Relaxed structures from a DFT study of a regular Ga-O bond near the interface of amorphous SiO2 on β-Ga2O3(010)

They can include metastable forms and reference structures, such as a clean host or a free molecule. Learned potentials proposed many of the starting structures, and made any amorphous part.

A reaction's end (Ga64H2O176Si40), relaxed in r2SCAN:
282
Lattice="12.2476 0 0 -2.7362 11.2917 0 0 0 24.9266" pbc="T T T"
O 1.222 3.089 0.14
O 8.757 5.127 0.348
O 9.946 2.726 0.44
Ga 6.736 5.101 0.531
Ga 9.789 6.726 0.471
O 7.643 10.498 0.531
Ga 0.224 4.535 0.585
Ga 4.115 0.914 0.676
O 6.109 1.355 0.825
O 5.248 4.19 0.766
O 4.602 7.038 0.792
O 8.405 8.058 0.766
O 3.974 9.617 0.78
O 1.124 6.102 0.878
O 2.218 0.657 1.004
O 0.543 8.797 0.999
Ga 5.569 10.37 0.984
Ga -2.153 11.197 0.987
Ga 2.886 6.404 1.21
O -1.5 6.813 2.049
O -0.721 4.128 2.172
Ga 0.413 7.444 2.218
Ga 2.894 9.54 2.211
O -2.227 9.776 2.18
O -0.008 1.172 2.289
Ga 4.458 3.83 2.295
O 6.939 5.901 2.28
O 6.333 8.937 2.348
O 1.785 10.957 2.348
Ga 7.095 1.538 2.403
Ga 1.872 1.778 2.441
O 3.776 2.126 2.354
O 7.832 3.23 2.366
Ga 9.75 3.403 2.383
Ga 5.667 7.209 2.402
O 8.364 0.196 2.498
O 3.151 5.126 2.501
O 2.439 7.708 2.504
Ga 8.271 9.078 2.475
Ga 0.277 4.304 3.738
O 9.248 4.819 3.731
Ga 9.877 6.566 3.698
Ga -1.079 9.937 3.699
Ga 11.233 0.887 3.772
O 10.014 2.253 3.821
O 1.53 2.972 3.832
Ga 7.242 4.573 3.754
O 0.861 6.058 3.831
O 8.597 7.88 3.845
O 0.043 8.506 3.786
O 3.959 9.64 3.819
O 2.27 0.404 3.875
Ga 4.297 0.681 3.876
O 6.114 1.311 3.92
O 5.416 3.997 3.881
O 4.727 6.926 3.926
Ga 5.78 10.213 3.932
O 7.825 10.433 3.858
Ga 2.871 6.326 4
O -0.051 1.089 5.335
Ga 1.782 1.701 5.333
O 7.754 3.193 5.334
Ga 9.72 3.434 5.345
O -0.7 4.04 5.278
O 7.027 5.705 5.339
O -1.463 6.726 5.295
Ga 0.364 7.349 5.347
Ga 2.975 9.386 5.34
O -2.053 9.705 5.288
O 8.345 0.066 5.447
Ga 7.136 1.445 5.432
O 3.766 1.977 5.366
Ga 4.396 3.743 5.409
O 3.141 5.096 5.441
Ga 5.783 7.048 5.435
O 2.353 7.62 5.407
O 6.346 8.836 5.364
Ga 8.356 9.098 5.373
O 1.728 10.731 5.385
O 9.959 2.181 6.803
O 1.552 2.873 6.815
Ga 0.324 4.229 6.791
Ga 7.225 4.48 6.85
O 9.229 4.712 6.809
Ga 9.77 6.49 6.823
O 8.569 7.878 6.828
Ga -1.057 9.863 6.84
O 2.286 0.348 6.875
Ga 4.266 0.603 6.911
Ga 11.2 0.847 6.857
O 6.085 1.186 6.917
O 0.891 5.987 6.876
O 0.123 8.469 6.902
O 3.958 9.543 6.897
Ga 5.808 10.115 6.906
O 7.837 10.387 6.868
O 5.376 3.908 6.964
Ga 2.91 6.253 6.967
O 4.777 6.837 6.955
Ga 1.787 1.666 8.276
O 7.737 3.073 8.31
Ga 9.741 3.309 8.309
O -0.678 3.931 8.294
Ga 8.334 9.069 8.335
O 8.304 0.027 8.424
O -0.016 0.984 8.381
O 3.762 1.956 8.444
O 7.103 5.667 8.377
O -1.501 6.617 8.384
Ga 0.343 7.22 8.424
O 2.337 7.56 8.407
O 6.319 8.803 8.389
Ga 2.939 9.322 8.424
O -2.059 9.619 8.374
Ga 7.048 1.36 8.47
O 3.136 5.052 8.457
Ga 5.822 6.988 8.492
O 1.716 10.696 8.46
Ga 4.434 3.746 8.594
O 9.318 4.554 9.741
O 10.089 2.088 9.835
O 1.476 2.765 9.784
Ga 0.287 4.15 9.822
O 8.519 7.786 9.759
O 7.817 10.338 9.837
O 2.285 0.168 9.948
Ga 11.273 0.734 9.944
Ga 7.345 4.349 9.86
O 0.88 5.874 9.913
Ga 9.718 6.379 9.895
Ga -1.084 9.692 9.935
Ga 5.766 10.111 9.858
Ga 4.203 0.633 9.962
O 6.002 1.191 9.982
Ga 2.884 6.265 9.957
O 4.779 6.876 9.983
O -0.087 8.197 10.022
O 3.919 9.567 9.952
O 5.503 4.098 10.063
Ga 1.803 1.64 11.237
O 7.842 3.068 11.192
Ga 9.716 3.247 11.272
O 2.363 7.52 11.301
Ga 8.125 8.76 11.287
O 3.636 1.852 11.391
O -0.624 3.78 11.412
O 3.487 5.063 11.351
O 7.226 5.7 11.388
Ga 5.301 5.758 11.366
O 9.903 9.585 11.388
O 7.994 0.043 11.521
O 6.294 9.151 11.492
O 0.143 0.831 11.57
Ga 6.938 1.55 11.55
Ga 0.573 7.127 11.64
Ga 3.049 9.169 11.557
O 9.84 6.108 11.705
H 10.26 0.076 11.847
O 1.613 10.363 11.79
H 10.146 0.741 12.153
Ga 3.49 3.496 12.167
O 1.679 3.149 12.532
Si 8.399 6.234 12.481
Si -2.235 10.771 12.496
Si 5.495 10.1 12.6
O -0.039 8.472 12.721
Si 0.322 4.098 12.762
O 0.591 5.654 12.765
O 8.14 7.775 12.814
O 9.75 2.438 12.912
O -0.692 11.042 12.889
O 5.889 1.554 12.995
O 4.117 9.421 12.998
Si 0.554 9.924 12.981
O 5.096 6.292 13.122
O 4.627 3.772 13.709
O 9.028 10.455 13.698
O 8.458 5.323 13.808
O 6.375 10.557 13.857
O -0.354 3.42 14.062
Si 5.746 2.556 14.202
Si 10.515 2.597 14.31
Si 4.555 5.411 14.316
O 1.089 9.98 14.508
O 7.116 3.254 14.596
Si 7.755 10.855 14.644
O 3.01 5.542 14.809
O 10.715 1.124 14.975
Si 8.295 4.275 15.018
O 9.636 3.464 15.342
O 5.071 1.837 15.453
O 5.537 5.441 15.569
O 1.304 7.502 15.62
Si 1.267 9.123 15.866
O 7.706 9.937 15.956
Si 2.345 6.331 16.08
O 7.927 4.987 16.412
O 7.053 7.416 16.407
O 2.676 9.559 16.524
O 5.196 9.255 16.604
Si 6.627 5.898 16.672
O 3.614 7.105 16.748
Si 6.761 8.941 16.807
Si 4.627 2.03 16.978
O 0.147 9.51 16.971
O 3.106 1.502 17.064
O 1.65 5.268 17.119
Si 3.828 8.657 17.19
O 4.701 3.59 17.421
O 5.575 1.194 17.988
O 6.096 5.627 18.181
O 0.815 1.909 18.317
O 10.534 2.161 18.384
O 7.017 9.084 18.378
Si 2.333 1.413 18.479
O 7.978 2.028 18.52
O 8.799 10.988 18.462
Si -0.008 9.702 18.576
Si 5.27 4.357 18.748
O -0.518 5.392 18.745
Si 1.094 5.483 18.653
O 3.716 8.629 18.811
Si 11.739 1.24 18.922
O 1.584 6.986 18.952
O -1.154 8.67 19.027
O -0.464 11.188 18.976
Si 6.522 1.756 19.179
Si 9.266 2.692 19.229
O 9.393 4.296 19.351
O 1.344 9.474 19.436
Si 7.869 9.995 19.366
O 3.111 2.352 19.53
O 6.078 3.259 19.626
Si 2.358 8.228 19.613
O 4.094 4.832 19.74
O 1.607 4.463 19.816
Si 10.565 5.284 19.869
O 9.842 6.691 20.124
Si 2.99 3.772 20.312
Si 10.153 8.255 20.254
O 8.757 9.027 20.275
O 6.464 0.724 20.409
O 6.919 10.853 20.351
O 11.67 1.19 20.559
O 9.27 2.131 20.752
O 2.643 7.827 21.135
Si 10.178 0.863 21.195
O -0.992 4.862 21.291
O -1.386 8.64 21.654
Si 5.753 0.386 21.832
O 4.242 0.946 21.817
O 3.214 3.42 21.875
O 3.221 10.108 22.155
Si 2.855 8.584 22.542
O 10.074 0.598 22.737
Si 3.439 2.017 22.763
O -0.234 2.882 22.84
Si 11.116 4.222 22.752
O 9.534 3.837 22.941
O 6.55 1.216 22.964
O 1.92 1.443 22.963
O 4.082 7.741 23.242
Si -1.87 8.73 23.179
O 8.827 9.307 23.349
O 1.516 8.44 23.442
Si 0.772 2.105 23.846
O 10.344 7.269 23.812
O -0.871 9.716 23.984
O -0.841 5.019 24.133
O 6.387 6.271 24.051
O 4.081 2.217 24.2
Si 5.3 7.43 24.229
O 6.227 8.815 24.293
Si 7.02 1.572 24.421
O 7.503 3.149 24.391
Si 9.015 3.729 24.442
O -0.143 0.872 24.491
Ga 10.207 0.951 24.475
Si 0.71 9.448 24.477
O 1.545 10.79 24.454
Si 7.812 9.101 24.564
O 8.342 0.65 24.779

A reaction's end (Ga64H2O176Si40), relaxed in r2SCAN:
282
Lattice="12.2476 0 0 -2.7362 11.2917 0 0 0 24.9266" pbc="T T T"
O 1.224 3.091 0.145
O 9.947 2.726 0.444
O 8.757 5.127 0.352
Ga 6.738 5.104 0.536
Ga 9.791 6.725 0.474
O 7.648 10.499 0.535
Ga 0.226 4.536 0.589
Ga 4.116 0.915 0.68
O 6.111 1.354 0.828
O 5.252 4.19 0.769
O 4.604 7.039 0.796
O 8.406 8.058 0.77
O 3.975 9.618 0.783
O 1.125 6.103 0.882
O 2.219 0.658 1.008
O 0.544 8.797 1.003
Ga 5.57 10.369 0.988
Ga -2.152 11.198 0.991
Ga 2.887 6.405 1.214
O -1.499 6.813 2.052
O -0.72 4.129 2.176
Ga 0.415 7.444 2.222
Ga 2.895 9.541 2.215
O -2.226 9.777 2.184
O -0.007 1.173 2.292
Ga 4.46 3.831 2.298
O 6.941 5.902 2.284
Ga 7.097 1.538 2.406
Ga 1.873 1.779 2.444
O 3.778 2.127 2.357
O 7.833 3.231 2.37
Ga 9.751 3.404 2.387
Ga 5.668 7.21 2.407
O 6.334 8.938 2.352
O 1.785 10.958 2.352
O 8.366 0.197 2.501
O 3.153 5.127 2.504
O 2.44 7.709 2.508
Ga 8.272 9.079 2.479
Ga 0.278 4.305 3.742
O 9.25 4.819 3.735
Ga 9.879 6.567 3.702
Ga -1.078 9.938 3.703
Ga 11.235 0.888 3.775
O 10.015 2.254 3.825
O 1.531 2.973 3.834
Ga 7.243 4.574 3.758
O 0.863 6.059 3.834
O 8.598 7.881 3.849
O 0.045 8.507 3.79
O 3.961 9.641 3.823
O 2.271 0.405 3.878
Ga 4.299 0.682 3.879
O 6.116 1.311 3.923
O 5.417 3.998 3.884
O 4.728 6.927 3.93
Ga 5.782 10.214 3.936
O 7.827 10.434 3.862
Ga 2.873 6.327 4.003
O -0.049 1.091 5.338
Ga 1.783 1.702 5.335
O 7.756 3.194 5.338
Ga 9.721 3.435 5.348
O -0.699 4.04 5.281
O 7.029 5.707 5.343
O -1.461 6.727 5.298
Ga 2.977 9.387 5.343
O -2.051 9.706 5.292
Ga 7.138 1.446 5.435
O 3.768 1.978 5.369
Ga 4.397 3.744 5.412
O 3.142 5.096 5.444
Ga 5.784 7.049 5.439
Ga 0.366 7.35 5.351
O 2.354 7.62 5.41
O 6.348 8.837 5.368
Ga 8.357 9.099 5.377
O 1.73 10.732 5.388
O 8.346 0.067 5.45
O 9.96 2.182 6.806
O 1.553 2.874 6.817
Ga 0.325 4.231 6.794
O 9.23 4.713 6.812
Ga 9.771 6.491 6.826
O 8.57 7.879 6.832
Ga -1.056 9.864 6.844
O 2.288 0.349 6.877
Ga 4.267 0.604 6.913
Ga 11.202 0.848 6.86
O 6.086 1.187 6.92
Ga 7.226 4.481 6.853
O 0.892 5.988 6.88
O 0.124 8.47 6.906
O 3.959 9.544 6.9
Ga 5.809 10.116 6.91
O 7.838 10.388 6.872
O 5.377 3.909 6.968
Ga 2.912 6.254 6.97
O 4.778 6.838 6.959
Ga 1.789 1.668 8.278
O 7.738 3.074 8.313
Ga 9.743 3.31 8.312
O -0.676 3.932 8.297
Ga 8.335 9.069 8.338
O 8.305 0.028 8.426
O -0.014 0.985 8.383
O 3.764 1.957 8.446
O 7.104 5.668 8.381
O -1.5 6.617 8.388
Ga 0.344 7.22 8.428
O 2.338 7.56 8.41
O 6.321 8.803 8.393
Ga 2.94 9.323 8.427
O -2.058 9.62 8.377
Ga 7.049 1.36 8.473
O 3.137 5.052 8.46
Ga 5.823 6.989 8.496
O 1.717 10.697 8.463
Ga 4.435 3.747 8.597
O 9.319 4.554 9.744
O 10.091 2.088 9.837
O 1.478 2.766 9.787
Ga 0.288 4.151 9.825
O 8.52 7.786 9.762
O 7.819 10.339 9.839
Ga 11.275 0.734 9.946
Ga 7.346 4.349 9.864
O 0.881 5.874 9.916
Ga 9.719 6.379 9.898
Ga -1.083 9.693 9.938
Ga 5.767 10.112 9.861
O 2.287 0.169 9.95
Ga 4.205 0.634 9.964
O 6.003 1.192 9.985
Ga 2.885 6.266 9.96
O 4.78 6.877 9.986
O -0.086 8.197 10.025
O 3.92 9.568 9.955
O 5.504 4.098 10.067
Ga 1.805 1.64 11.239
O 7.843 3.069 11.195
Ga 9.718 3.247 11.275
O 2.364 7.52 11.304
Ga 8.126 8.761 11.29
O 3.638 1.853 11.394
O -0.623 3.78 11.415
O 3.488 5.064 11.354
O 7.226 5.701 11.391
Ga 5.301 5.758 11.369
O 9.904 9.585 11.39
O 7.995 0.044 11.523
O 6.295 9.152 11.495
O 0.144 0.832 11.573
Ga 6.939 1.551 11.553
Ga 0.574 7.127 11.644
Ga 3.05 9.169 11.559
O 9.84 6.107 11.709
H 10.262 0.077 11.848
O 1.614 10.362 11.794
H 10.147 0.741 12.155
Ga 3.492 3.496 12.17
O 1.68 3.149 12.534
Si 8.399 6.235 12.484
Si -2.234 10.772 12.499
Si 5.496 10.101 12.602
O -0.038 8.472 12.725
Si 0.324 4.098 12.765
O 0.593 5.654 12.768
O 8.142 7.776 12.817
O 9.753 2.439 12.915
O -0.692 11.041 12.893
O 5.891 1.554 12.998
O 4.118 9.421 13
Si 0.555 9.924 12.985
O 5.097 6.292 13.126
O 4.629 3.772 13.712
O 9.027 10.457 13.699
O 8.456 5.324 13.812
O 6.375 10.559 13.86
O -0.351 3.42 14.066
Si 5.748 2.556 14.205
Si 10.517 2.598 14.314
Si 4.556 5.41 14.32
O 1.09 9.98 14.511
O 7.118 3.253 14.6
Si 7.754 10.856 14.647
O 3.011 5.541 14.814
O 10.715 1.125 14.979
Si 8.296 4.275 15.022
O 9.639 3.467 15.344
O 5.071 1.837 15.456
O 5.539 5.441 15.573
O 1.305 7.501 15.622
Si 1.268 9.123 15.869
O 7.706 9.936 15.958
Si 2.345 6.33 16.083
O 7.928 4.986 16.416
O 7.055 7.416 16.41
O 2.677 9.558 16.528
O 5.197 9.254 16.61
Si 6.628 5.897 16.675
O 3.615 7.103 16.753
Si 6.763 8.94 16.811
Si 4.628 2.03 16.981
O 0.149 9.51 16.975
O 3.108 1.502 17.067
O 1.649 5.268 17.122
Si 3.829 8.656 17.195
O 4.702 3.59 17.424
O 5.576 1.194 17.991
O 6.097 5.627 18.185
O 0.816 1.909 18.32
O 10.535 2.164 18.389
O 7.02 9.083 18.381
Si 2.335 1.413 18.482
O 7.979 2.028 18.524
O 8.798 10.99 18.465
Si -0.007 9.702 18.579
O -0.518 5.391 18.749
Si 1.094 5.482 18.657
Si 5.27 4.357 18.751
O 3.717 8.628 18.816
Si 11.74 1.241 18.925
O 1.584 6.985 18.955
O -1.153 8.67 19.03
O -0.463 11.187 18.98
Si 6.523 1.756 19.183
Si 9.267 2.693 19.235
O 9.392 4.297 19.358
O 1.345 9.474 19.441
Si 7.87 9.997 19.369
O 3.113 2.352 19.532
O 6.078 3.259 19.629
Si 2.358 8.227 19.617
O 4.094 4.832 19.742
O 1.607 4.462 19.819
Si 10.565 5.285 19.874
O 9.841 6.692 20.127
Si 2.99 3.772 20.315
Si 10.154 8.256 20.258
O 8.759 9.03 20.279
O 6.464 0.724 20.413
O 6.92 10.853 20.354
O 11.671 1.19 20.562
O 9.271 2.131 20.757
O 2.642 7.824 21.14
Si 10.179 0.863 21.2
O -0.991 4.866 21.296
O -1.384 8.639 21.658
Si 5.754 0.385 21.836
O 4.243 0.946 21.821
O 3.215 3.42 21.878
O 3.22 10.107 22.157
Si 2.856 8.583 22.546
O 10.076 0.598 22.741
Si 3.44 2.018 22.766
O -0.232 2.885 22.844
Si 11.117 4.223 22.757
O 9.535 3.837 22.945
O 6.551 1.213 22.968
O 1.922 1.444 22.967
O 4.084 7.742 23.246
Si -1.869 8.73 23.182
O 1.518 8.439 23.447
O 8.828 9.307 23.353
O 10.344 7.269 23.815
Si 0.773 2.106 23.85
O -0.87 9.715 23.988
O -0.841 5.019 24.138
O 6.389 6.274 24.055
O 4.083 2.217 24.204
Si 5.302 7.432 24.233
O 6.228 8.818 24.299
Si 7.022 1.571 24.424
O 7.504 3.147 24.394
Si 9.016 3.729 24.446
O -0.142 0.874 24.494
Ga 10.209 0.951 24.479
Si 0.71 9.448 24.481
O 1.546 10.79 24.457
Si 7.814 9.102 24.568
O 8.344 0.649 24.783

A reaction's end (Ga64H2O176Si40), relaxed in r2SCAN:
282
Lattice="12.2476 0 0 -2.7362 11.2917 0 0 0 24.9266" pbc="T T T"
O 1.231 3.098 0.136
O 9.944 2.719 0.442
O 8.756 5.118 0.357
Ga 6.741 5.106 0.546
Ga 9.788 6.716 0.482
O 7.673 10.501 0.527
Ga 0.227 4.536 0.59
Ga 4.117 0.929 0.666
O 6.113 1.35 0.807
O 5.257 4.187 0.773
O 4.604 7.035 0.801
O 8.408 8.055 0.767
O 3.951 9.603 0.765
O 1.123 6.106 0.88
O 2.221 0.665 0.992
O 0.596 8.807 1.014
Ga 5.547 10.357 0.959
Ga -2.145 11.195 0.97
Ga 2.885 6.403 1.217
O -1.497 6.816 2.056
O -0.728 4.131 2.171
Ga 0.416 7.443 2.225
Ga 2.868 9.535 2.197
O -2.219 9.777 2.173
O -0.01 1.173 2.269
O 3.773 2.133 2.345
Ga 4.458 3.834 2.301
O 6.939 5.902 2.293
O 6.326 8.938 2.334
O 1.785 10.972 2.338
Ga 7.087 1.536 2.393
Ga 1.868 1.781 2.431
O 7.825 3.231 2.368
Ga 9.742 3.406 2.381
Ga 5.665 7.209 2.416
O 8.352 0.191 2.466
O 3.146 5.124 2.506
O 2.439 7.698 2.517
Ga 8.273 9.087 2.466
Ga 0.269 4.304 3.738
O 9.244 4.82 3.736
Ga 9.875 6.568 3.703
Ga -1.079 9.94 3.697
Ga 11.229 0.887 3.751
O 10.011 2.255 3.814
O 1.523 2.974 3.823
Ga 7.235 4.568 3.767
O 0.855 6.058 3.837
O 8.594 7.883 3.836
O 0.045 8.509 3.79
O 3.94 9.635 3.804
O 7.821 10.434 3.839
O 2.265 0.409 3.865
Ga 4.292 0.688 3.869
O 6.106 1.32 3.912
O 5.407 4.001 3.891
O 4.722 6.92 3.936
Ga 5.763 10.211 3.898
Ga 2.865 6.323 4.008
O -0.057 1.091 5.314
Ga 1.773 1.705 5.325
O 7.746 3.193 5.343
Ga 9.712 3.438 5.338
O -0.707 4.048 5.278
O 7.02 5.702 5.349
O -1.467 6.73 5.301
O 6.334 8.829 5.344
Ga 2.959 9.385 5.33
O -2.053 9.702 5.284
O 8.329 0.061 5.399
Ga 7.126 1.441 5.429
O 3.753 1.982 5.362
Ga 4.387 3.744 5.419
Ga 5.774 7.041 5.448
Ga 0.36 7.354 5.356
O 2.344 7.617 5.414
Ga 8.353 9.099 5.36
O 1.717 10.734 5.376
O 3.136 5.101 5.456
Ga 11.176 0.841 6.824
O 9.958 2.195 6.793
O 1.54 2.88 6.809
Ga 0.319 4.241 6.79
O 9.217 4.716 6.815
Ga 9.76 6.495 6.826
O 8.546 7.869 6.814
Ga -1.07 9.865 6.844
O 7.837 10.377 6.831
O 2.28 0.348 6.871
Ga 4.252 0.597 6.908
O 6.056 1.205 6.91
Ga 7.212 4.487 6.866
O 0.886 5.998 6.897
O 0.116 8.473 6.911
O 3.931 9.533 6.89
Ga 5.788 10.089 6.851
O 5.366 3.91 6.976
Ga 2.912 6.265 6.981
O 4.78 6.841 6.977
O 8.304 0.054 8.248
O -0.017 0.96 8.332
Ga 1.768 1.675 8.267
O 7.731 3.067 8.337
Ga 9.734 3.327 8.296
O -0.693 3.963 8.29
Ga 8.303 9.069 8.312
O 7.095 5.665 8.396
O -1.527 6.641 8.397
Ga 0.333 7.23 8.438
O 2.34 7.571 8.435
O 6.302 8.836 8.392
Ga 2.954 9.339 8.449
O -2.079 9.591 8.369
Ga 7.031 1.348 8.466
O 3.727 1.963 8.453
O 3.127 5.054 8.469
Ga 5.834 7.016 8.516
O 1.706 10.698 8.469
Ga 4.425 3.746 8.604
O 10.137 2.092 9.8
O 1.361 2.723 9.797
Ga 0.239 4.164 9.837
O 9.317 4.551 9.76
O 8.439 7.801 9.758
Ga 5.778 10.316 9.83
O 7.836 10.355 9.806
Ga 11.306 0.73 9.905
Ga 7.355 4.32 9.886
O 0.867 5.874 9.944
Ga 9.66 6.398 9.884
Ga -1.117 9.667 9.936
O 2.229 0.146 9.954
Ga 4.163 0.633 9.969
O 5.97 1.174 9.983
Ga 2.879 6.268 9.966
O 4.783 6.88 10.006
O -0.08 8.202 10.039
O 3.956 9.619 9.977
O 5.507 4.078 10.073
H 8.209 0.478 10.589
Ga 1.719 1.607 11.247
O 3.538 1.849 11.345
O 7.873 3.047 11.261
Ga 9.73 3.167 11.262
O 3.465 5.032 11.335
O 2.375 7.519 11.325
Ga 8.044 8.828 11.266
O -0.683 3.8 11.441
Ga 5.287 5.706 11.35
O 7.216 5.661 11.382
O 9.878 9.539 11.406
Ga 6.97 1.478 11.537
O 0.04 0.771 11.618
Ga 3.096 9.158 11.565
O 6.312 9.575 11.588
O 9.82 6.213 11.692
Ga 0.576 7.122 11.661
O 1.651 10.358 11.798
Ga 3.452 3.468 12.164
O 1.628 3.131 12.533
Si 8.37 6.261 12.45
Si -2.23 10.717 12.514
O 5.673 1.718 12.798
O 9.882 2.137 12.837
Si 0.285 4.086 12.786
O 0.561 5.641 12.798
O 7.988 7.785 12.754
O -0.007 8.475 12.751
O -0.681 11.036 12.848
O 8.022 0.489 12.856
H 8.846 1.111 12.914
Si 5.544 10.133 12.932
O 4.128 9.433 13.03
Si 0.585 9.933 12.982
O 5.081 6.281 13.095
O 4.513 3.798 13.75
O 8.501 5.341 13.776
O 9.134 10.391 13.788
Si 5.667 2.578 14.111
O -0.401 3.358 14.062
O 6.562 10.092 14.157
Si 10.527 2.443 14.294
Si 4.529 5.438 14.311
O 7.06 3.282 14.417
O 1.114 10.025 14.515
O 2.998 5.614 14.821
Si 7.903 10.689 14.815
Si 8.26 4.233 14.92
O 10.709 1.002 15.031
O 9.543 3.32 15.207
O 5.109 1.824 15.408
O 5.538 5.482 15.547
O 1.337 7.564 15.656
Si 1.343 9.186 15.879
Si 2.366 6.385 16.111
O 7.944 9.858 16.183
O 7.911 4.89 16.345
O 7.15 7.364 16.456
O 2.791 9.595 16.483
Si 6.657 5.854 16.651
O 5.325 9.23 16.698
O 3.653 7.131 16.78
Si 4.654 2.02 16.934
Si 6.886 8.872 16.926
O 3.125 1.51 17.038
O 0.251 9.584 17.008
O 1.666 5.313 17.137
Si 3.904 8.681 17.211
O 4.731 3.58 17.381
O 5.595 1.184 17.952
O 6.142 5.586 18.164
O 0.819 1.917 18.291
O 10.539 2.188 18.376
Si 2.345 1.441 18.454
O 7.982 2.05 18.508
O 7.112 8.984 18.506
O 8.8 11.008 18.496
Si 0.048 9.749 18.608
Si 5.28 4.339 18.723
Si 1.105 5.53 18.669
O -0.507 5.425 18.756
O 3.741 8.667 18.828
Si 11.744 1.267 18.923
O 1.588 7.04 18.956
O -1.094 8.704 19.047
O -0.436 11.228 18.991
Si 6.528 1.745 19.158
Si 9.268 2.717 19.221
O 9.4 4.324 19.346
Si 7.918 10.004 19.433
O 3.112 2.396 19.496
O 1.389 9.526 19.487
O 6.057 3.234 19.619
Si 2.386 8.261 19.631
O 4.107 4.85 19.701
O 1.619 4.513 19.833
Si 10.566 5.318 19.871
O 9.85 6.736 20.102
Si 3.003 3.803 20.299
Si 10.219 8.286 20.28
O 6.47 0.707 20.384
O 8.864 9.123 20.37
O 6.936 10.866 20.38
O 11.671 1.241 20.559
O 9.262 2.151 20.74
O 2.669 7.824 21.144
Si 10.183 0.899 21.2
O -1.004 4.901 21.3
O -1.304 8.604 21.69
Si 5.76 0.388 21.814
O 4.252 0.959 21.797
O 3.24 3.436 21.856
O 3.225 10.112 22.153
Si 2.867 8.589 22.55
O 10.085 0.647 22.741
Si 3.452 2.032 22.745
O -0.215 2.912 22.829
Si 11.118 4.239 22.755
O 6.559 1.22 22.942
O 1.931 1.465 22.946
O 9.539 3.842 22.941
Si -1.849 8.716 23.195
O 4.095 7.749 23.252
O 8.844 9.295 23.346
O 1.525 8.446 23.444
Si 0.782 2.119 23.835
O 10.347 7.257 23.826
O -0.868 9.705 24.021
O -0.849 5.019 24.148
O 6.399 6.284 24.067
O 4.093 2.228 24.183
Si 5.307 7.436 24.244
O 6.233 8.828 24.307
Si 7.027 1.564 24.404
O 7.509 3.14 24.382
Si 9.017 3.724 24.441
O 1.544 10.805 24.439
O -0.13 0.884 24.474
Ga 10.218 0.952 24.486
Si 0.725 9.454 24.485
Si 7.827 9.102 24.564
O 8.344 0.631 24.757
